Relaxed structures: In0.5Ga0.5P/In0.5Ga0.5As0.125P0.875 on GaAs(001)

Each layer is strained to the substrate's lattice, and an alloy is one quasirandom cell.

A superlattice of the two layers (As3Ga22In26P45), relaxed in r2SCAN:
96
Lattice="7.9917 0 0 0 7.9917 0 0 0 34.1489" pbc="T T T"
Ga 4.001 4.028 0.706
Ga 7.976 4.037 0.66
Ga 3.994 7.944 0.722
In 7.983 7.956 0.743
P 1.984 4.004 1.954
P 5.995 4.104 2.017
P 5.873 7.879 2.145
P 2.11 7.989 2.101
In 2.038 2.049 3.539
In 5.955 2.035 3.5
In 2.027 5.948 3.549
Ga 5.951 5.949 3.5
P 7.865 5.99 4.864
P 7.982 1.993 4.98
P 4.113 5.883 4.983
P 4.009 2.113 5.101
Ga 4.042 4.036 6.446
In 7.95 4.03 6.441
In 7.942 7.95 6.445
In 4.035 7.959 6.444
P 2.106 4.106 7.788
P 5.887 4.001 7.911
P 1.992 7.882 7.912
P 5.989 0.007 8.035
Ga 2.036 5.952 9.245
In 2.031 2.037 9.252
Ga 5.954 2.044 9.273
Ga 5.962 5.961 9.26
P 0.001 5.876 10.502
P 7.882 2.127 10.609
P 4.001 5.99 10.609
P 4.1 2.003 10.717
In 7.953 7.965 11.928
Ga 4.024 4.031 11.968
Ga 7.95 4.04 11.981
Ga 4.04 7.958 11.964
P 2.006 4.002 13.219
P 2.094 0.006 13.261
P 5.97 4.107 13.343
P 5.903 7.894 13.403
In 2.044 2.009 14.764
In 5.957 2.019 14.798
In 2.031 5.995 14.762
Ga 5.951 5.988 14.783
P 7.891 5.986 16.115
P 0.02 2.022 16.24
P 4.089 6.049 16.24
P 3.984 1.935 16.366
Ga 4.044 7.951 17.647
In 0.007 4.045 17.725
In 7.958 7.959 17.672
In 3.996 4.033 17.774
As 2.112 7.877 19.137
P 5.885 7.983 19.095
P 6.013 3.995 19.247
P 1.988 4.11 19.293
In 5.958 1.947 20.679
In 2.022 1.99 20.665
Ga 2.036 5.997 20.688
In 5.962 6.036 20.688
P 0.111 6.098 22.045
P 0 1.886 22.156
P 3.985 2.003 22.24
P 3.889 5.99 22.151
In 0.034 4.027 23.507
Ga 3.959 4.017 23.501
Ga 0.044 7.952 23.491
Ga 3.959 7.973 23.481
P 5.988 7.895 24.733
P 2.011 0.002 24.848
P 5.876 4.094 24.846
P 2.116 3.984 24.962
Ga 2.042 1.953 26.232
In 5.966 1.965 26.218
Ga 2.074 6.029 26.187
Ga 5.91 6.031 26.165
As 7.984 5.988 27.457
P 0.114 2.006 27.567
P 3.996 6.106 27.573
P 3.895 1.881 27.682
In 3.959 4.026 29.025
In 0.004 0.003 29.071
In 0.059 3.996 29.1
Ga 3.99 7.956 29.053
P 5.887 0.004 30.444
P 5.976 3.979 30.496
As 2.096 7.886 30.601
P 2.04 4.09 30.653
In 5.94 1.986 32.004
In 5.961 5.994 31.978
In 2.039 2.025 32.094
Ga 2.037 5.947 32.078
P 0.075 5.923 33.388
P 7.952 2.076 33.509
P 3.928 5.987 33.499
P 4.028 1.988 33.637
